Relaxed structures: F-43m GaP(110) on I41/a BaWO4(001)

3 cells of GaP(110) on 2 of BaWO4(001), with [001] along [100]; the film is strained by +3.2% and −2.7% in the plane and −0.6% along its normal. The learned potential PET-MAD placed the film on the substrate, for up to three pairs of terminations. DFT then relaxed up to 6 Å on each side of the interface, with the rest of the substrate held and the rest of the film rigid, and the same atoms of each slab alone.

The interface (12 Ba, 30 Ga, 48 O, 30 P and 12 W atoms), relaxed in r2SCAN+rVV10:
132
Lattice="5.609 0 0 0 11.2181 0 0 0 50.4" pbc="T T F"
O 4.385 2.014 6.544
O 1.208 3.602 6.544
O 4.385 7.623 6.544
O 1.208 9.211 6.544
W 5.605 2.802 7.549
Ba 2.805 5.607 7.464
W 5.605 8.411 7.549
Ba 2.805 11.217 7.464
O 0.81 1.493 8.483
O 4.795 4.106 8.494
O 0.81 7.102 8.483
O 4.795 9.715 8.494
O 3.533 1.507 9.62
O 2.076 4.098 9.618
O 3.533 7.116 9.62
O 2.076 9.707 9.618
Ba 0.001 0 10.606
W 2.805 2.803 10.608
Ba 0.001 5.609 10.606
W 2.805 8.412 10.608
O 1.509 2.088 11.605
O 4.1 3.521 11.605
O 1.509 7.697 11.605
O 4.1 9.13 11.605
O 4.1 0.717 12.745
O 1.509 4.892 12.745
O 4.1 6.326 12.745
O 1.509 10.501 12.745
W 2.804 0 13.745
Ba 0 2.804 13.745
W 2.804 5.609 13.745
Ba 0 8.414 13.745
O 2.088 1.295 14.745
O 3.521 4.314 14.745
O 2.088 6.904 14.745
O 3.521 9.923 14.745
O 4.892 1.295 15.885
O 0.717 4.314 15.885
O 4.892 6.904 15.885
O 0.717 9.923 15.885
W 0 0 16.885
Ba 2.804 2.804 16.885
W 0 5.609 16.885
Ba 2.804 8.414 16.885
O 1.295 0.717 17.885
O 4.314 4.892 17.885
O 1.295 6.326 17.885
O 4.314 10.501 17.885
O 4.314 2.088 19.025
O 1.295 3.521 19.025
O 4.314 7.697 19.025
O 1.295 9.13 19.025
W 5.599 2.831 20.017
Ba 2.78 5.586 20.03
W 5.58 8.464 20.014
Ba 2.729 11.211 20.1
O 4.931 4.212 20.907
O 4.894 9.811 20.959
O 0.553 1.492 21.066
O 0.611 7.178 21.058
O 2.131 3.811 22.052
O 3.143 6.71 22.438
O 2.201 9.581 22.388
Ba 0.235 5.597 23.17
W 3.035 8.279 23.301
Ba 0.046 0.045 23.381
O 2.545 1.265 23.412
O 4.615 3.227 23.416
W 2.868 3.022 23.471
O 4.701 8.732 23.604
O 2.165 7.949 24.828
O 2.151 3.931 24.852
P 5.504 2.156 26.335
P 5.515 5.961 26.328
P 5.538 9.76 26.381
Ga 1.219 4.056 26.614
Ga 1.243 7.851 26.582
Ga 1.111 0.366 27.044
Ga 4.259 2.247 28.34
P 2.823 4.094 28.337
Ga 4.248 5.962 28.294
P 2.825 7.827 28.331
Ga 4.253 9.679 28.351
P 2.888 0.359 28.465
Ga 1.416 0.355 30.328
P 0.022 2.241 30.277
Ga 1.451 4.106 30.271
P 0.008 5.963 30.252
Ga 1.451 7.821 30.266
P 0.022 9.687 30.281
P 2.833 0.355 32.188
Ga 4.249 2.224 32.188
P 2.833 4.094 32.188
Ga 4.249 5.963 32.188
P 2.833 7.833 32.188
Ga 4.249 9.702 32.188
Ga 1.444 0.354 34.098
P 0.028 2.224 34.098
Ga 1.444 4.093 34.098
P 0.028 5.964 34.098
Ga 1.444 7.833 34.098
P 0.028 9.703 34.098
P 2.833 0.355 36.008
Ga 4.249 2.224 36.008
P 2.833 4.094 36.008
Ga 4.249 5.963 36.008
P 2.833 7.833 36.008
Ga 4.249 9.702 36.008
Ga 1.444 0.354 37.918
P 0.028 2.224 37.918
Ga 1.444 4.093 37.918
P 0.028 5.964 37.918
Ga 1.444 7.833 37.918
P 0.028 9.703 37.918
P 2.81 0.354 39.84
Ga 4.237 2.223 39.803
P 2.81 4.093 39.84
Ga 4.237 5.963 39.803
P 2.81 7.832 39.84
Ga 4.237 9.702 39.803
P 0.032 2.22 41.723
P 0.032 5.96 41.723
P 0.032 9.699 41.723
Ga 1.446 0.351 41.806
Ga 1.446 4.09 41.806
Ga 1.446 7.829 41.806
Ga 3.865 2.217 43.218
Ga 3.865 5.957 43.218
Ga 3.865 9.696 43.218
P 2.689 0.347 43.83
P 2.689 4.086 43.83
P 2.689 7.826 43.83

The strained slab of F-43m GaP(110) alone (30 Ga and 30 P atoms), relaxed in r2SCAN+rVV10:
60
Lattice="5.609 0 0 0 11.2181 0 0 0 30.72" pbc="T T F"
P 5.52 2.239 6.584
P 5.518 5.978 6.582
P 5.519 9.717 6.583
Ga 1.085 0.369 7.197
Ga 1.085 4.11 7.197
Ga 1.085 7.848 7.196
Ga 4.276 2.243 8.609
Ga 4.275 5.983 8.608
Ga 4.276 9.722 8.609
P 2.861 0.373 8.693
P 2.862 4.113 8.693
P 2.861 7.852 8.693
Ga 1.456 0.377 10.611
P 0.031 2.247 10.575
Ga 1.457 4.116 10.611
P 0.03 5.986 10.574
Ga 1.457 7.854 10.611
P 0.032 9.723 10.575
P 2.859 0.377 12.496
Ga 4.275 2.246 12.496
P 2.859 4.116 12.496
Ga 4.275 5.986 12.496
P 2.859 7.856 12.496
Ga 4.275 9.725 12.496
Ga 1.47 0.377 14.406
P 0.054 2.247 14.406
Ga 1.47 4.116 14.406
P 0.054 5.986 14.406
Ga 1.47 7.855 14.406
P 0.054 9.726 14.406
P 2.859 0.377 16.316
Ga 4.275 2.246 16.316
P 2.859 4.116 16.316
Ga 4.275 5.986 16.316
P 2.859 7.856 16.316
Ga 4.275 9.725 16.316
Ga 1.47 0.377 18.226
P 0.054 2.247 18.226
Ga 1.47 4.116 18.226
P 0.054 5.986 18.226
Ga 1.47 7.855 18.226
P 0.054 9.726 18.226
P 2.836 0.376 20.148
Ga 4.263 2.246 20.111
P 2.836 4.116 20.148
Ga 4.263 5.985 20.111
P 2.836 7.855 20.148
Ga 4.263 9.724 20.111
P 0.058 2.243 22.03
P 0.058 5.982 22.03
P 0.058 9.721 22.03
Ga 1.472 0.373 22.114
Ga 1.472 4.112 22.114
Ga 1.472 7.852 22.114
Ga 3.89 2.24 23.526
Ga 3.89 5.979 23.526
Ga 3.89 9.718 23.526
P 2.715 0.369 24.137
P 2.715 4.109 24.137
P 2.715 7.848 24.137
